Relaxed structures: Immm RbO(011) on P42/nmc ZrO2(100)

3 cells of RbO(011) on 3 of ZrO2(100), with [11-1] along [001]; the film is strained by +3.0% and −4.8% in the plane and +0.5% along its normal. The learned potential PET-MAD placed the film on the substrate, for up to three pairs of terminations. DFT then relaxed up to 6 Å on each side of the interface, with the rest of the substrate held and the rest of the film rigid, and the same atoms of each slab alone.

The interface (90 O, 24 Rb and 33 Zr atoms), relaxed in r2SCAN+rVV10:
147
Lattice="0 5.2012 0 -10.7875 0 0 0 0 50.4" pbc="T T F"
O -8.991 0.977 6.744
O -5.395 0.977 6.744
O -1.799 0.977 6.744
O -8.99 3.428 6.799
O -5.395 3.428 6.799
O -1.799 3.428 6.799
Zr -7.192 2.107 7.083
Zr -3.596 2.107 7.083
Zr 0 2.107 7.083
Zr -8.989 4.759 8.349
Zr -5.393 4.759 8.349
Zr -1.797 4.759 8.349
O -10.786 0.749 8.603
O -7.19 0.749 8.603
O -3.594 0.749 8.603
O -7.193 3.389 8.636
O -3.597 3.389 8.636
O -0.001 3.389 8.636
O -8.992 4.185 10.413
O -5.396 4.185 10.413
O -1.8 4.185 10.413
O -8.989 1.598 10.567
O -5.393 1.598 10.567
O -1.797 1.598 10.567
Zr -10.785 2.546 10.57
Zr -7.189 2.546 10.57
Zr -3.593 2.546 10.57
Zr -8.99 0 12.255
Zr -5.394 0 12.255
Zr -1.798 0 12.255
O -7.192 1.041 12.255
O -3.596 1.041 12.255
O 0 1.041 12.255
O -7.192 3.642 12.255
O -3.596 3.642 12.255
O 0 3.642 12.255
O -8.99 1.559 14.053
O -5.394 1.559 14.053
O -1.798 1.559 14.053
Zr -7.192 2.601 14.053
Zr -3.596 2.601 14.053
Zr 0 2.601 14.053
O -8.99 4.16 14.053
O -5.394 4.16 14.053
O -1.798 4.16 14.053
Zr -8.99 0 15.85
Zr -5.394 0 15.85
Zr -1.798 0 15.85
O -7.192 1.041 15.85
O -3.596 1.041 15.85
O 0 1.041 15.85
O -7.192 3.642 15.85
O -3.596 3.642 15.85
O 0 3.642 15.85
O -8.99 1.559 17.648
O -5.394 1.559 17.648
O -1.798 1.559 17.648
Zr -7.192 2.601 17.648
Zr -3.596 2.601 17.648
Zr 0 2.601 17.648
O -8.99 4.16 17.648
O -5.394 4.16 17.648
O -1.798 4.16 17.648
Zr -8.99 0 19.446
Zr -5.394 0 19.446
Zr -1.798 0 19.446
O -7.192 1.041 19.446
O -3.596 1.041 19.446
O 0 1.041 19.446
O -7.192 3.642 19.446
O -3.596 3.642 19.446
O 0 3.642 19.446
O -8.988 1.605 21.119
Zr -7.19 2.545 21.144
Zr -0.002 2.539 21.132
O -5.386 1.576 21.189
O -1.81 1.586 21.165
Zr -3.602 2.568 21.186
O -8.973 4.199 21.27
O -5.38 4.173 21.28
O -1.824 4.172 21.284
O -10.776 0.819 23.009
O -10.748 3.465 23.008
O -7.207 3.485 23.036
O -7.225 0.854 23.061
O -3.622 3.451 23.127
O -3.569 0.805 23.168
Zr -8.977 4.835 23.309
Zr -1.822 4.829 23.287
Zr -5.379 4.852 23.301
Zr -10.784 2.159 24.528
Zr -7.194 2.239 24.602
Zr -3.574 2.173 24.801
O -1.711 3.486 24.828
O -5.444 1.089 24.875
O -8.999 3.516 24.899
O -5.495 3.592 24.924
O -9.004 1.043 24.955
O -1.718 1.005 24.964
O -3.666 2.292 26.894
Rb -5.657 0.083 27.291
Rb -1.794 4.407 27.309
Rb -9.377 2.241 27.716
O -2.876 1.659 27.959
O -6.773 2.67 28.066
O -10.247 4.921 28.54
O -7.059 1.828 29.279
Rb -4.623 2.91 29.499
O -0.047 3.956 29.52
Rb -1.025 1.371 29.899
Rb -8.057 4.497 29.871
Rb -7.295 2.021 32.142
Rb -3.68 0.316 32.233
Rb -0.072 3.79 32.218
O -1.115 1.117 32.725
O -4.71 2.85 32.725
O -8.306 4.584 32.725
O -1.516 0.234 33.891
O -5.112 1.967 33.891
O -8.708 3.701 33.891
Rb -9.739 1.044 34.445
Rb -2.547 2.777 34.445
Rb -6.143 4.511 34.445
Rb -1.586 0.147 36.737
Rb -5.181 1.881 36.737
Rb -8.777 3.614 36.737
O -9.809 0.962 37.291
O -2.617 2.696 37.291
O -6.213 4.43 37.291
O -10.21 0.079 38.456
O -3.018 1.813 38.456
O -6.614 3.547 38.456
Rb -7.645 0.889 39.011
Rb -0.454 2.623 39.011
Rb -4.049 4.357 39.011
Rb -10.34 0.01 41.3
Rb -3.148 1.743 41.3
Rb -6.744 3.477 41.3
O -7.769 0.801 41.859
O -0.577 2.534 41.859
O -4.173 4.268 41.859
O -1.001 1.648 43.015
O -4.597 3.381 43.015
O -8.193 5.115 43.015
Rb -5.635 0.677 43.588
Rb -9.231 2.41 43.588
Rb -2.039 4.144 43.588

The strained slab of Immm RbO(011) alone (24 O and 24 Rb atoms), relaxed in r2SCAN+rVV10:
48
Lattice="0 5.2012 0 -10.7875 0 0 0 0 30.24" pbc="T T F"
Rb -5.675 0.542 7.136
Rb -9.274 2.275 7.133
Rb -2.084 4.011 7.137
O -3.118 1.325 7.727
O -6.714 3.055 7.723
O -10.31 4.79 7.722
O -3.552 0.401 8.841
O -7.149 2.131 8.836
O -10.744 3.865 8.836
Rb -0.968 1.222 9.426
Rb -4.568 2.957 9.427
Rb -8.162 4.688 9.422
Rb -3.702 0.348 11.707
Rb -7.299 2.082 11.708
Rb -0.106 3.817 11.706
O -1.135 1.152 12.258
O -4.731 2.885 12.258
O -8.326 4.619 12.258
O -1.536 0.269 13.424
O -5.132 2.002 13.424
O -8.728 3.736 13.424
Rb -9.759 1.079 13.979
Rb -2.567 2.812 13.979
Rb -6.163 4.546 13.979
Rb -1.606 0.182 16.27
Rb -5.202 1.916 16.27
Rb -8.797 3.649 16.27
O -9.829 0.997 16.824
O -2.637 2.731 16.824
O -6.233 4.465 16.824
O -10.23 0.114 17.989
O -3.039 1.848 17.989
O -6.634 3.582 17.989
Rb -7.665 0.924 18.544
Rb -0.474 2.658 18.544
Rb -4.07 4.392 18.544
Rb -10.36 0.045 20.834
Rb -3.168 1.778 20.834
Rb -6.764 3.512 20.834
O -7.789 0.836 21.392
O -0.597 2.57 21.392
O -4.193 4.303 21.392
O -1.021 1.683 22.548
O -4.617 3.417 22.548
O -8.213 5.15 22.548
Rb -5.655 0.712 23.121
Rb -9.251 2.445 23.121
Rb -2.06 4.179 23.121
